Relaxed structures from a DFT study of these cases:
- a 2-atom In cluster on Ru(0001), with a quarter layer of O in hcp hollows (2×2)
- a single In adatom on Ru(0001), with a quarter layer of O in hcp hollows (2×2)
- a 3-atom In cluster on Ru(0001), with a quarter layer of O in hcp hollows (2×2)
- a 4-atom In cluster on Ru(0001), with a quarter layer of O in hcp hollows (2×2)
- a 5-atom In cluster on Ru(0001), with a quarter layer of O in hcp hollows (2×2)
- a 6-atom In cluster on Ru(0001), with a quarter layer of O in hcp hollows (2×2)

They can include metastable forms and reference structures, such as a clean host or a free molecule. Learned potentials proposed many of the starting structures, and made any amorphous part.

A slab (In3O4Ru64), relaxed in RPBE with the first 32 atoms held:
71
Lattice="10.788 0 0 -5.394 9.3427 0 0 0 26" pbc="T T F"
Ru -0.004 1.56 2
Ru 2.693 1.56 2
Ru 5.39 1.56 2
Ru 8.087 1.56 2
Ru -1.353 3.896 2
Ru 1.344 3.896 2
Ru 4.041 3.896 2
Ru 6.738 3.896 2
Ru -2.701 6.231 2
Ru -0.004 6.231 2
Ru 2.693 6.231 2
Ru 5.39 6.231 2
Ru -4.05 8.567 2
Ru -1.353 8.567 2
Ru 1.344 8.567 2
Ru 4.041 8.567 2
Ru 1.344 0.781 4.126
Ru 4.041 0.781 4.126
Ru 6.738 0.781 4.126
Ru 9.435 0.781 4.126
Ru -0.004 3.117 4.126
Ru 2.693 3.117 4.126
Ru 5.39 3.117 4.126
Ru 8.087 3.117 4.126
Ru -1.353 5.453 4.126
Ru 1.344 5.453 4.126
Ru 4.041 5.453 4.126
Ru 6.738 5.453 4.126
Ru -2.701 7.788 4.126
Ru -0.004 7.788 4.126
Ru 2.693 7.788 4.126
Ru 5.39 7.788 4.126
Ru 8.086 1.537 6.313
Ru -0.002 1.561 6.256
Ru 2.69 1.552 6.319
Ru 5.389 1.562 6.251
Ru -1.336 3.91 6.313
Ru 1.336 3.898 6.322
Ru 4.051 3.901 6.308
Ru 6.724 3.91 6.313
Ru -2.703 6.231 6.273
Ru -0.009 6.211 6.31
Ru 2.694 6.229 6.254
Ru 5.395 6.211 6.314
Ru -4.029 8.573 6.313
Ru -1.372 8.572 6.309
Ru 1.364 8.579 6.311
Ru 4.021 8.579 6.312
Ru 2.7 3.117 8.431
Ru 8.086 3.119 8.357
Ru -0.003 7.79 8.352
Ru 5.392 7.786 8.357
Ru 1.387 0.745 8.47
Ru 4.007 0.748 8.456
Ru 6.811 0.74 8.464
Ru 9.364 0.741 8.463
Ru -0.017 3.171 8.47
Ru 5.396 3.165 8.469
Ru -1.276 5.41 8.48
Ru 1.297 5.441 8.461
Ru 4.085 5.434 8.469
Ru 6.665 5.41 8.497
Ru -2.699 7.878 8.483
Ru 2.694 7.873 8.463
O -0.061 1.526 9.707
O 5.451 1.525 9.72
O -2.681 6.241 9.662
O 2.693 6.308 9.717
In 1.202 4.108 11.049
In 2.848 1.094 11.091
In 5.089 4.489 11.086

A slab (In3O4Ru64), relaxed in PBEsol with the first 32 atoms held:
71
Lattice="10.788 0 0 -5.394 9.3427 0 0 0 26" pbc="T T F"
Ru -0.004 1.56 2
Ru 2.693 1.56 2
Ru 5.39 1.56 2
Ru 8.087 1.56 2
Ru -1.353 3.896 2
Ru 1.344 3.896 2
Ru 4.041 3.896 2
Ru 6.738 3.896 2
Ru -2.701 6.231 2
Ru -0.004 6.231 2
Ru 2.693 6.231 2
Ru 5.39 6.231 2
Ru -4.05 8.567 2
Ru -1.353 8.567 2
Ru 1.344 8.567 2
Ru 4.041 8.567 2
Ru 1.344 0.781 4.126
Ru 4.041 0.781 4.126
Ru 6.738 0.781 4.126
Ru 9.435 0.781 4.126
Ru -0.004 3.117 4.126
Ru 2.693 3.117 4.126
Ru 5.39 3.117 4.126
Ru 8.087 3.117 4.126
Ru -1.353 5.453 4.126
Ru 1.344 5.453 4.126
Ru 4.041 5.453 4.126
Ru 6.738 5.453 4.126
Ru -2.701 7.788 4.126
Ru -0.004 7.788 4.126
Ru 2.693 7.788 4.126
Ru 5.39 7.788 4.126
Ru -0.007 1.563 6.209
Ru 5.39 1.559 6.194
Ru 6.725 3.918 6.247
Ru -2.702 6.231 6.234
Ru 2.688 6.232 6.207
Ru 5.395 6.206 6.25
Ru -4.026 8.576 6.249
Ru -1.379 8.568 6.247
Ru 2.69 1.549 6.263
Ru 8.089 1.534 6.253
Ru -1.333 3.908 6.259
Ru 1.332 3.902 6.264
Ru 4.049 3.903 6.258
Ru -0.006 6.208 6.259
Ru 1.367 8.577 6.253
Ru 4.017 8.581 6.255
Ru 4.025 0.74 8.345
Ru 6.804 0.743 8.349
Ru 2.698 3.119 8.337
Ru 5.416 3.147 8.341
Ru 8.08 3.116 8.255
Ru -0.006 7.794 8.255
Ru 5.389 7.789 8.255
Ru 1.362 0.75 8.358
Ru 9.355 0.737 8.351
Ru -0.002 3.204 8.361
Ru -1.278 5.409 8.358
Ru 1.269 5.407 8.361
Ru 6.648 5.407 8.37
Ru 4.075 5.454 8.354
Ru -2.708 7.887 8.367
Ru 2.691 7.878 8.351
O -0.09 1.581 9.528
O -2.706 6.235 9.472
O 2.628 6.291 9.527
O 5.457 1.517 9.576
In 2.651 1.256 10.683
In 4.404 4.151 10.693
In 4.24 2.265 13.048

A slab (In4O4Ru64), relaxed in r2SCAN+rVV10 with the first 32 atoms held:
72
Lattice="10.788 0 0 -5.394 9.3427 0 0 0 26" pbc="T T F"
Ru -0.004 1.56 2
Ru 2.693 1.56 2
Ru 5.39 1.56 2
Ru 8.087 1.56 2
Ru -1.353 3.896 2
Ru 1.344 3.896 2
Ru 4.041 3.896 2
Ru 6.738 3.896 2
Ru -2.701 6.231 2
Ru -0.004 6.231 2
Ru 2.693 6.231 2
Ru 5.39 6.231 2
Ru -4.05 8.567 2
Ru -1.353 8.567 2
Ru 1.344 8.567 2
Ru 4.041 8.567 2
Ru 1.344 0.781 4.126
Ru 4.041 0.781 4.126
Ru 6.738 0.781 4.126
Ru 9.435 0.781 4.126
Ru -0.004 3.117 4.126
Ru 2.693 3.117 4.126
Ru 5.39 3.117 4.126
Ru 8.087 3.117 4.126
Ru -1.353 5.453 4.126
Ru 1.344 5.453 4.126
Ru 4.041 5.453 4.126
Ru 6.738 5.453 4.126
Ru -2.701 7.788 4.126
Ru -0.004 7.788 4.126
Ru 2.693 7.788 4.126
Ru 5.39 7.788 4.126
Ru -0.009 1.562 6.215
Ru 5.396 1.562 6.205
Ru 4.06 3.908 6.247
Ru -2.7 6.226 6.208
Ru 2.694 6.231 6.215
Ru 5.39 6.207 6.249
Ru 2.688 1.532 6.269
Ru 8.087 1.542 6.267
Ru -1.339 3.903 6.267
Ru 1.325 3.906 6.261
Ru 6.723 3.905 6.265
Ru -0.006 6.208 6.259
Ru -4.028 8.584 6.272
Ru -1.375 8.578 6.267
Ru 1.364 8.578 6.258
Ru 4.022 8.579 6.262
Ru 2.699 3.131 8.3
Ru 8.08 3.12 8.276
Ru 0.006 7.782 8.296
Ru 5.379 7.776 8.301
Ru 6.815 0.735 8.366
Ru 9.357 0.736 8.366
Ru 1.383 0.762 8.39
Ru 4.014 0.766 8.368
Ru -0.004 3.208 8.365
Ru 5.391 3.178 8.365
Ru -1.275 5.407 8.366
Ru 1.258 5.404 8.374
Ru 4.104 5.417 8.364
Ru 6.677 5.417 8.373
Ru -2.703 7.821 8.373
Ru 2.692 7.887 8.375
O -0.079 1.603 9.547
O 2.667 6.246 9.498
O 5.462 1.561 9.581
O -2.671 6.165 9.575
In 2.747 1.895 10.747
In -4.317 8.393 10.741
In -1.053 8.408 10.736
In 5.281 4.651 10.864

A slab (In4O4Ru64), relaxed in r2SCAN+rVV10 with the first 32 atoms held:
72
Lattice="10.788 0 0 -5.394 9.3427 0 0 0 26" pbc="T T F"
Ru -0.004 1.56 2
Ru 2.693 1.56 2
Ru 5.39 1.56 2
Ru 8.087 1.56 2
Ru -1.353 3.896 2
Ru 1.344 3.896 2
Ru 4.041 3.896 2
Ru 6.738 3.896 2
Ru -2.701 6.231 2
Ru -0.004 6.231 2
Ru 2.693 6.231 2
Ru 5.39 6.231 2
Ru -4.05 8.567 2
Ru -1.353 8.567 2
Ru 1.344 8.567 2
Ru 4.041 8.567 2
Ru 1.344 0.781 4.126
Ru 4.041 0.781 4.126
Ru 6.738 0.781 4.126
Ru 9.435 0.781 4.126
Ru -0.004 3.117 4.126
Ru 2.693 3.117 4.126
Ru 5.39 3.117 4.126
Ru 8.087 3.117 4.126
Ru -1.353 5.453 4.126
Ru 1.344 5.453 4.126
Ru 4.041 5.453 4.126
Ru 6.738 5.453 4.126
Ru -2.701 7.788 4.126
Ru -0.004 7.788 4.126
Ru 2.693 7.788 4.126
Ru 5.39 7.788 4.126
Ru 2.692 1.526 6.24
Ru -0.005 1.561 6.215
Ru 5.39 1.56 6.225
Ru -2.7 6.231 6.211
Ru 2.689 6.238 6.218
Ru 1.368 8.586 6.25
Ru 8.086 1.544 6.27
Ru -1.336 3.902 6.262
Ru 1.318 3.912 6.256
Ru 4.059 3.91 6.256
Ru 6.713 3.903 6.258
Ru -0.007 6.201 6.251
Ru 5.39 6.215 6.263
Ru -4.037 8.58 6.263
Ru -1.371 8.581 6.262
Ru 4.026 8.578 6.27
Ru 2.682 3.101 8.282
Ru 8.081 3.123 8.27
Ru 0.013 7.786 8.278
Ru 5.395 7.789 8.348
Ru 6.814 0.738 8.369
Ru 9.352 0.737 8.368
Ru 1.395 0.774 8.382
Ru 3.971 0.761 8.369
Ru -0.007 3.21 8.363
Ru 5.397 3.194 8.375
Ru -1.281 5.404 8.363
Ru 1.256 5.409 8.367
Ru 4.087 5.427 8.359
Ru 6.693 5.398 8.367
Ru -2.693 7.823 8.361
Ru 2.687 7.891 8.374
O -0.069 1.613 9.531
O 5.417 1.568 9.545
O 2.616 6.27 9.548
O -2.672 6.151 9.585
In 3.448 3.83 10.753
In 5.17 6.272 10.779
In -0.964 8.143 10.763
In -3.908 8.717 10.758

A slab (In4O4Ru64), relaxed in r2SCAN+rVV10 with the first 32 atoms held:
72
Lattice="10.788 0 0 -5.394 9.3427 0 0 0 26" pbc="T T F"
Ru -0.004 1.56 2
Ru 2.693 1.56 2
Ru 5.39 1.56 2
Ru 8.087 1.56 2
Ru -1.353 3.896 2
Ru 1.344 3.896 2
Ru 4.041 3.896 2
Ru 6.738 3.896 2
Ru -2.701 6.231 2
Ru -0.004 6.231 2
Ru 2.693 6.231 2
Ru 5.39 6.231 2
Ru -4.05 8.567 2
Ru -1.353 8.567 2
Ru 1.344 8.567 2
Ru 4.041 8.567 2
Ru 1.344 0.781 4.126
Ru 4.041 0.781 4.126
Ru 6.738 0.781 4.126
Ru 9.435 0.781 4.126
Ru -0.004 3.117 4.126
Ru 2.693 3.117 4.126
Ru 5.39 3.117 4.126
Ru 8.087 3.117 4.126
Ru -1.353 5.453 4.126
Ru 1.344 5.453 4.126
Ru 4.041 5.453 4.126
Ru 6.738 5.453 4.126
Ru -2.701 7.788 4.126
Ru -0.004 7.788 4.126
Ru 2.693 7.788 4.126
Ru 5.39 7.788 4.126
Ru 2.692 1.523 6.245
Ru 8.086 1.523 6.245
Ru -0.005 1.56 6.213
Ru 5.389 1.562 6.231
Ru -1.321 3.915 6.245
Ru 1.313 3.914 6.246
Ru -2.704 6.231 6.232
Ru 2.693 6.231 6.232
Ru -4.018 8.586 6.245
Ru 4.009 8.585 6.246
Ru 4.074 3.916 6.26
Ru 6.705 3.915 6.26
Ru -0.005 6.218 6.273
Ru 5.389 6.192 6.26
Ru -1.365 8.574 6.273
Ru 1.356 8.574 6.273
Ru 2.674 3.106 8.242
Ru 8.105 3.106 8.241
Ru 5.39 7.81 8.242
Ru -0.004 7.788 8.277
Ru 1.432 0.731 8.366
Ru 3.964 0.737 8.368
Ru 6.814 0.738 8.367
Ru 9.346 0.729 8.366
Ru -0.004 3.22 8.366
Ru 5.39 3.18 8.432
Ru -1.277 5.408 8.367
Ru 1.267 5.407 8.368
Ru 4.095 5.422 8.433
Ru 6.683 5.42 8.432
Ru -2.702 7.877 8.368
Ru 2.693 7.877 8.367
O -0.005 1.56 9.469
O 5.388 1.476 9.565
O -2.629 6.274 9.565
O 2.618 6.275 9.564
In 7.501 3.446 10.714
In 3.272 3.457 10.714
In 5.397 7.116 10.714
In 5.39 4.673 12.123

A slab (In4O4Ru64), relaxed in r2SCAN+rVV10 with the first 32 atoms held:
72
Lattice="10.788 0 0 -5.394 9.3427 0 0 0 26" pbc="T T F"
Ru -0.004 1.56 2
Ru 2.693 1.56 2
Ru 5.39 1.56 2
Ru 8.087 1.56 2
Ru -1.353 3.896 2
Ru 1.344 3.896 2
Ru 4.041 3.896 2
Ru 6.738 3.896 2
Ru -2.701 6.231 2
Ru -0.004 6.231 2
Ru 2.693 6.231 2
Ru 5.39 6.231 2
Ru -4.05 8.567 2
Ru -1.353 8.567 2
Ru 1.344 8.567 2
Ru 4.041 8.567 2
Ru 1.344 0.781 4.126
Ru 4.041 0.781 4.126
Ru 6.738 0.781 4.126
Ru 9.435 0.781 4.126
Ru -0.004 3.117 4.126
Ru 2.693 3.117 4.126
Ru 5.39 3.117 4.126
Ru 8.087 3.117 4.126
Ru -1.353 5.453 4.126
Ru 1.344 5.453 4.126
Ru 4.041 5.453 4.126
Ru 6.738 5.453 4.126
Ru -2.701 7.788 4.126
Ru -0.004 7.788 4.126
Ru 2.693 7.788 4.126
Ru 5.39 7.788 4.126
Ru 2.693 1.522 6.245
Ru 8.086 1.522 6.245
Ru -0.004 1.56 6.213
Ru 5.39 1.562 6.232
Ru -1.32 3.915 6.245
Ru 1.312 3.915 6.245
Ru -2.703 6.23 6.232
Ru 2.694 6.23 6.232
Ru -4.016 8.585 6.245
Ru 4.008 8.585 6.245
Ru 4.076 3.915 6.262
Ru 6.704 3.916 6.262
Ru -0.004 6.216 6.273
Ru 5.39 6.192 6.262
Ru -1.365 8.574 6.273
Ru 1.357 8.574 6.273
Ru 2.672 3.105 8.239
Ru 8.107 3.105 8.239
Ru 5.39 7.812 8.238
Ru -0.004 7.788 8.275
Ru 1.433 0.73 8.364
Ru 3.966 0.738 8.367
Ru 6.814 0.738 8.367
Ru 9.347 0.731 8.364
Ru -0.004 3.219 8.364
Ru 5.39 3.18 8.434
Ru -1.277 5.409 8.367
Ru 1.269 5.409 8.367
Ru 4.096 5.42 8.435
Ru 6.683 5.422 8.435
Ru -2.701 7.875 8.367
Ru 2.693 7.876 8.367
O -0.004 1.56 9.469
O 5.39 1.476 9.563
O -2.628 6.274 9.565
O 2.619 6.273 9.565
In 3.237 3.429 10.718
In 7.553 3.454 10.717
In 5.372 7.166 10.718
In 5.388 4.678 12.014

A slab (In4O4Ru64), relaxed in RPBE with the first 32 atoms held:
72
Lattice="10.788 0 0 -5.394 9.3427 0 0 0 26" pbc="T T F"
Ru -0.004 1.56 2
Ru 2.693 1.56 2
Ru 5.39 1.56 2
Ru 8.087 1.56 2
Ru -1.353 3.896 2
Ru 1.344 3.896 2
Ru 4.041 3.896 2
Ru 6.738 3.896 2
Ru -2.701 6.231 2
Ru -0.004 6.231 2
Ru 2.693 6.231 2
Ru 5.39 6.231 2
Ru -4.05 8.567 2
Ru -1.353 8.567 2
Ru 1.344 8.567 2
Ru 4.041 8.567 2
Ru 1.344 0.781 4.126
Ru 4.041 0.781 4.126
Ru 6.738 0.781 4.126
Ru 9.435 0.781 4.126
Ru -0.004 3.117 4.126
Ru 2.693 3.117 4.126
Ru 5.39 3.117 4.126
Ru 8.087 3.117 4.126
Ru -1.353 5.453 4.126
Ru 1.344 5.453 4.126
Ru 4.041 5.453 4.126
Ru 6.738 5.453 4.126
Ru -2.701 7.788 4.126
Ru -0.004 7.788 4.126
Ru 2.693 7.788 4.126
Ru 5.39 7.788 4.126
Ru 2.695 1.535 6.298
Ru 8.086 1.546 6.319
Ru -0.005 1.56 6.255
Ru 5.388 1.559 6.267
Ru -1.339 3.9 6.312
Ru 1.326 3.907 6.307
Ru 4.056 3.909 6.315
Ru 6.72 3.901 6.31
Ru -2.702 6.234 6.255
Ru -0.009 6.207 6.296
Ru 2.689 6.235 6.26
Ru 5.386 6.218 6.321
Ru -4.036 8.575 6.314
Ru -1.37 8.579 6.317
Ru 1.361 8.582 6.298
Ru 4.03 8.572 6.32
Ru 2.687 3.105 8.382
Ru 8.085 3.119 8.358
Ru 0.009 7.783 8.36
Ru 5.402 7.794 8.425
Ru 6.8 0.743 8.465
Ru 9.357 0.741 8.462
Ru 1.374 0.778 8.465
Ru 3.977 0.751 8.491
Ru -0.008 3.199 8.458
Ru 5.397 3.183 8.47
Ru -1.294 5.413 8.459
Ru 1.266 5.412 8.462
Ru 4.084 5.427 8.476
Ru 6.7 5.407 8.462
Ru -2.688 7.825 8.487
Ru 2.687 7.876 8.467
O -0.087 1.612 9.687
O 5.425 1.57 9.703
O -2.679 6.15 9.738
O 2.615 6.268 9.704
In 3.454 3.78 10.986
In 5.209 6.442 10.983
In -0.632 7.984 11.034
In -3.629 9.034 11.042

A slab (In4O4Ru64), relaxed in PBEsol with the first 32 atoms held:
72
Lattice="10.788 0 0 -5.394 9.3427 0 0 0 26" pbc="T T F"
Ru -0.004 1.56 2
Ru 2.693 1.56 2
Ru 5.39 1.56 2
Ru 8.087 1.56 2
Ru -1.353 3.896 2
Ru 1.344 3.896 2
Ru 4.041 3.896 2
Ru 6.738 3.896 2
Ru -2.701 6.231 2
Ru -0.004 6.231 2
Ru 2.693 6.231 2
Ru 5.39 6.231 2
Ru -4.05 8.567 2
Ru -1.353 8.567 2
Ru 1.344 8.567 2
Ru 4.041 8.567 2
Ru 1.344 0.781 4.126
Ru 4.041 0.781 4.126
Ru 6.738 0.781 4.126
Ru 9.435 0.781 4.126
Ru -0.004 3.117 4.126
Ru 2.693 3.117 4.126
Ru 5.39 3.117 4.126
Ru 8.087 3.117 4.126
Ru -1.353 5.453 4.126
Ru 1.344 5.453 4.126
Ru 4.041 5.453 4.126
Ru 6.738 5.453 4.126
Ru -2.701 7.788 4.126
Ru -0.004 7.788 4.126
Ru 2.693 7.788 4.126
Ru 5.39 7.788 4.126
Ru 2.693 1.528 6.24
Ru -0.006 1.561 6.21
Ru 5.388 1.56 6.218
Ru 1.321 3.91 6.247
Ru -2.7 6.232 6.203
Ru -0.006 6.201 6.242
Ru 2.689 6.237 6.212
Ru 1.367 8.585 6.243
Ru 8.086 1.545 6.261
Ru -1.337 3.902 6.253
Ru 4.06 3.908 6.251
Ru 6.715 3.901 6.252
Ru 5.39 6.216 6.257
Ru -4.038 8.579 6.259
Ru -1.369 8.582 6.256
Ru 4.03 8.576 6.262
Ru 2.683 3.103 8.275
Ru 8.083 3.121 8.26
Ru -0.007 3.206 8.346
Ru -1.288 5.409 8.345
Ru 4.078 5.433 8.344
Ru -2.691 7.815 8.347
Ru 0.015 7.784 8.267
Ru 5.396 7.788 8.339
Ru 6.808 0.742 8.353
Ru 9.355 0.739 8.352
Ru 1.387 0.778 8.371
Ru 3.977 0.764 8.362
Ru 5.398 3.19 8.364
Ru 1.262 5.411 8.35
Ru 6.703 5.402 8.353
Ru 2.687 7.886 8.357
O -0.076 1.617 9.512
O 5.423 1.568 9.531
O 2.612 6.274 9.527
O -2.667 6.15 9.57
In 3.502 3.808 10.729
In 5.232 6.235 10.744
In -0.963 8.184 10.731
In -3.903 8.716 10.735

A slab (In4O4Ru64), relaxed in RPBE with the first 32 atoms held:
72
Lattice="10.788 0 0 -5.394 9.3427 0 0 0 26" pbc="T T F"
Ru -0.004 1.56 2
Ru 2.693 1.56 2
Ru 5.39 1.56 2
Ru 8.087 1.56 2
Ru -1.353 3.896 2
Ru 1.344 3.896 2
Ru 4.041 3.896 2
Ru 6.738 3.896 2
Ru -2.701 6.231 2
Ru -0.004 6.231 2
Ru 2.693 6.231 2
Ru 5.39 6.231 2
Ru -4.05 8.567 2
Ru -1.353 8.567 2
Ru 1.344 8.567 2
Ru 4.041 8.567 2
Ru 1.344 0.781 4.126
Ru 4.041 0.781 4.126
Ru 6.738 0.781 4.126
Ru 9.435 0.781 4.126
Ru -0.004 3.117 4.126
Ru 2.693 3.117 4.126
Ru 5.39 3.117 4.126
Ru 8.087 3.117 4.126
Ru -1.353 5.453 4.126
Ru 1.344 5.453 4.126
Ru 4.041 5.453 4.126
Ru 6.738 5.453 4.126
Ru -2.701 7.788 4.126
Ru -0.004 7.788 4.126
Ru 2.693 7.788 4.126
Ru 5.39 7.788 4.126
Ru 2.693 1.532 6.3
Ru 8.087 1.532 6.3
Ru -0.004 1.56 6.254
Ru 5.39 1.562 6.269
Ru -1.329 3.909 6.3
Ru 1.32 3.909 6.3
Ru 4.067 3.91 6.316
Ru 6.712 3.91 6.316
Ru -2.703 6.23 6.269
Ru -0.004 6.217 6.322
Ru 2.694 6.23 6.269
Ru 5.39 6.201 6.316
Ru -4.026 8.581 6.3
Ru -1.365 8.574 6.322
Ru 1.357 8.574 6.322
Ru 4.018 8.581 6.301
Ru 2.681 3.11 8.348
Ru 8.099 3.11 8.348
Ru 5.39 7.802 8.348
Ru -0.004 7.788 8.359
Ru 1.423 0.736 8.463
Ru 3.976 0.743 8.462
Ru 6.804 0.743 8.462
Ru 9.357 0.736 8.463
Ru -0.004 3.208 8.463
Ru 5.39 3.172 8.527
Ru -1.287 5.415 8.462
Ru 1.278 5.415 8.462
Ru 4.088 5.425 8.527
Ru 6.691 5.425 8.527
Ru -2.701 7.864 8.462
Ru 2.692 7.864 8.462
O -0.004 1.56 9.633
O 5.39 1.469 9.717
O -2.622 6.277 9.717
O 2.613 6.277 9.717
In 3.154 3.378 10.934
In 7.63 3.388 10.934
In 5.384 7.259 10.934
In 5.389 4.675 12.386

A slab (In4O4Ru64), relaxed in PBEsol with the first 32 atoms held:
72
Lattice="10.788 0 0 -5.394 9.3427 0 0 0 26" pbc="T T F"
Ru -0.004 1.56 2
Ru 2.693 1.56 2
Ru 5.39 1.56 2
Ru 8.087 1.56 2
Ru -1.353 3.896 2
Ru 1.344 3.896 2
Ru 4.041 3.896 2
Ru 6.738 3.896 2
Ru -2.701 6.231 2
Ru -0.004 6.231 2
Ru 2.693 6.231 2
Ru 5.39 6.231 2
Ru -4.05 8.567 2
Ru -1.353 8.567 2
Ru 1.344 8.567 2
Ru 4.041 8.567 2
Ru 1.344 0.781 4.126
Ru 4.041 0.781 4.126
Ru 6.738 0.781 4.126
Ru 9.435 0.781 4.126
Ru -0.004 3.117 4.126
Ru 2.693 3.117 4.126
Ru 5.39 3.117 4.126
Ru 8.087 3.117 4.126
Ru -1.353 5.453 4.126
Ru 1.344 5.453 4.126
Ru 4.041 5.453 4.126
Ru 6.738 5.453 4.126
Ru -2.701 7.788 4.126
Ru -0.004 7.788 4.126
Ru 2.693 7.788 4.126
Ru 5.39 7.788 4.126
Ru 2.693 1.524 6.237
Ru 8.086 1.524 6.237
Ru -0.004 1.56 6.209
Ru 5.39 1.562 6.226
Ru -1.322 3.914 6.237
Ru 1.314 3.914 6.237
Ru -2.704 6.23 6.226
Ru 2.695 6.23 6.226
Ru -4.019 8.584 6.237
Ru 4.01 8.584 6.237
Ru 4.074 3.914 6.256
Ru 6.705 3.915 6.256
Ru -0.004 6.218 6.264
Ru 5.39 6.193 6.255
Ru -1.364 8.574 6.264
Ru 1.356 8.573 6.264
Ru 2.672 3.105 8.23
Ru 8.107 3.105 8.231
Ru 5.39 7.812 8.23
Ru 1.429 0.732 8.349
Ru 9.351 0.733 8.349
Ru -0.004 3.214 8.349
Ru -0.004 7.788 8.264
Ru 3.97 0.74 8.351
Ru 6.81 0.74 8.351
Ru 5.39 3.175 8.42
Ru -1.281 5.412 8.352
Ru 1.273 5.412 8.351
Ru 4.091 5.423 8.421
Ru 6.688 5.424 8.42
Ru -2.701 7.87 8.351
Ru 2.693 7.871 8.351
O 5.39 1.472 9.542
O -0.004 1.56 9.451
O -2.625 6.276 9.544
O 2.616 6.275 9.544
In 3.243 3.431 10.703
In 7.548 3.455 10.702
In 5.373 7.159 10.703
In 5.389 4.678 12.004

A slab (In5O4Ru64), relaxed in r2SCAN+rVV10 with the first 32 atoms held:
73
Lattice="10.788 0 0 -5.394 9.3427 0 0 0 26" pbc="T T F"
Ru -0.004 1.56 2
Ru 2.693 1.56 2
Ru 5.39 1.56 2
Ru 8.087 1.56 2
Ru -1.353 3.896 2
Ru 1.344 3.896 2
Ru 4.041 3.896 2
Ru 6.738 3.896 2
Ru -2.701 6.231 2
Ru -0.004 6.231 2
Ru 2.693 6.231 2
Ru 5.39 6.231 2
Ru -4.05 8.567 2
Ru -1.353 8.567 2
Ru 1.344 8.567 2
Ru 4.041 8.567 2
Ru 1.344 0.781 4.126
Ru 4.041 0.781 4.126
Ru 6.738 0.781 4.126
Ru 9.435 0.781 4.126
Ru -0.004 3.117 4.126
Ru 2.693 3.117 4.126
Ru 5.39 3.117 4.126
Ru 8.087 3.117 4.126
Ru -1.353 5.453 4.126
Ru 1.344 5.453 4.126
Ru 4.041 5.453 4.126
Ru 6.738 5.453 4.126
Ru -2.701 7.788 4.126
Ru -0.004 7.788 4.126
Ru 2.693 7.788 4.126
Ru 5.39 7.788 4.126
Ru 2.691 1.533 6.237
Ru -0.008 1.561 6.213
Ru 5.391 1.557 6.214
Ru -2.699 6.233 6.207
Ru 2.687 6.238 6.215
Ru 8.083 1.541 6.257
Ru -1.334 3.905 6.252
Ru 1.327 3.908 6.257
Ru 4.06 3.914 6.264
Ru 6.715 3.904 6.269
Ru -0.005 6.204 6.251
Ru 5.387 6.212 6.272
Ru -4.039 8.578 6.268
Ru -1.371 8.58 6.257
Ru 1.366 8.58 6.252
Ru 4.033 8.573 6.273
Ru 2.679 3.1 8.29
Ru 8.101 3.107 8.288
Ru 0.013 7.785 8.275
Ru 6.806 0.739 8.367
Ru 9.347 0.735 8.37
Ru 1.403 0.771 8.372
Ru 3.981 0.769 8.355
Ru -0.007 3.217 8.365
Ru 5.379 3.151 8.386
Ru -1.287 5.409 8.361
Ru 1.258 5.408 8.36
Ru 4.073 5.431 8.379
Ru 6.716 5.43 8.381
Ru -2.687 7.821 8.363
Ru 5.396 7.793 8.358
Ru 2.69 7.888 8.367
O -0.055 1.605 9.514
O 2.598 6.278 9.536
O 5.4 1.504 9.607
O -2.629 6.202 9.615
In 3.63 3.708 10.746
In 7.083 3.676 10.742
In 5.255 6.273 10.765
In -0.902 8.317 10.766
In -3.888 8.772 10.777

A slab (In5O4Ru64), relaxed in r2SCAN+rVV10 with the first 32 atoms held:
73
Lattice="10.788 0 0 -5.394 9.3427 0 0 0 26" pbc="T T F"
Ru -0.004 1.56 2
Ru 2.693 1.56 2
Ru 5.39 1.56 2
Ru 8.087 1.56 2
Ru -1.353 3.896 2
Ru 1.344 3.896 2
Ru 4.041 3.896 2
Ru 6.738 3.896 2
Ru -2.701 6.231 2
Ru -0.004 6.231 2
Ru 2.693 6.231 2
Ru 5.39 6.231 2
Ru -4.05 8.567 2
Ru -1.353 8.567 2
Ru 1.344 8.567 2
Ru 4.041 8.567 2
Ru 1.344 0.781 4.126
Ru 4.041 0.781 4.126
Ru 6.738 0.781 4.126
Ru 9.435 0.781 4.126
Ru -0.004 3.117 4.126
Ru 2.693 3.117 4.126
Ru 5.39 3.117 4.126
Ru 8.087 3.117 4.126
Ru -1.353 5.453 4.126
Ru 1.344 5.453 4.126
Ru 4.041 5.453 4.126
Ru 6.738 5.453 4.126
Ru -2.701 7.788 4.126
Ru -0.004 7.788 4.126
Ru 2.693 7.788 4.126
Ru 5.39 7.788 4.126
Ru -0.004 1.556 6.206
Ru 5.386 1.563 6.213
Ru -2.711 6.233 6.215
Ru 2.693 6.232 6.22
Ru -4.027 8.581 6.249
Ru 1.368 8.581 6.24
Ru 2.693 1.539 6.25
Ru 8.081 1.547 6.265
Ru -1.337 3.908 6.266
Ru 1.325 3.912 6.268
Ru 4.056 3.91 6.257
Ru 6.728 3.9 6.275
Ru -0.011 6.206 6.266
Ru 5.387 6.207 6.252
Ru -1.373 8.576 6.257
Ru 4.019 8.575 6.257
Ru 2.709 3.11 8.286
Ru 0.003 7.809 8.289
Ru 5.401 7.778 8.274
Ru 1.415 0.745 8.36
Ru 3.954 0.736 8.364
Ru 6.776 0.739 8.372
Ru 9.412 0.754 8.356
Ru 0.003 3.146 8.374
Ru 8.088 3.113 8.358
Ru 5.385 3.218 8.372
Ru -1.32 5.434 8.373
Ru 1.299 5.438 8.396
Ru 4.111 5.415 8.369
Ru 6.648 5.408 8.369
Ru -2.704 7.884 8.36
Ru 2.678 7.853 8.365
O 5.324 1.582 9.513
O -2.786 6.289 9.538
O 0.059 1.507 9.627
O 2.734 6.247 9.584
In 7.987 1.332 10.769
In 1.683 3.584 10.75
In -1.424 3.993 10.767
In -0.132 6.726 10.751
In 4.65 8.464 10.778
